Relaxed crystal structures

Li2MgCdP2 (P-4m2), relaxed in r2SCAN+rVV10:
{"group": "P-4m2", "cell": {"a": 4.26, "c": 6.015}, "sites": [["Li", "1a", 0, 0, 0], ["Li", "1c", 0.5, 0.5, 0.5], ["Mg", "1b", 0.5, 0.5, 0], ["Cd", "1d", 0, 0, 0.5], ["P", "2g", 0, 0.5, 0.2421]]}

RbMg4As2P (P4/mmm), relaxed in r2SCAN+rVV10:
{"group": "P4/mmm", "cell": {"a": 4.398, "c": 10.332}, "sites": [["Rb", "1a", 0, 0, 0], ["Mg", "4i", 0, 0.5, 0.3428], ["As", "2h", 0.5, 0.5, 0.2106], ["P", "1b", 0, 0, 0.5]]}
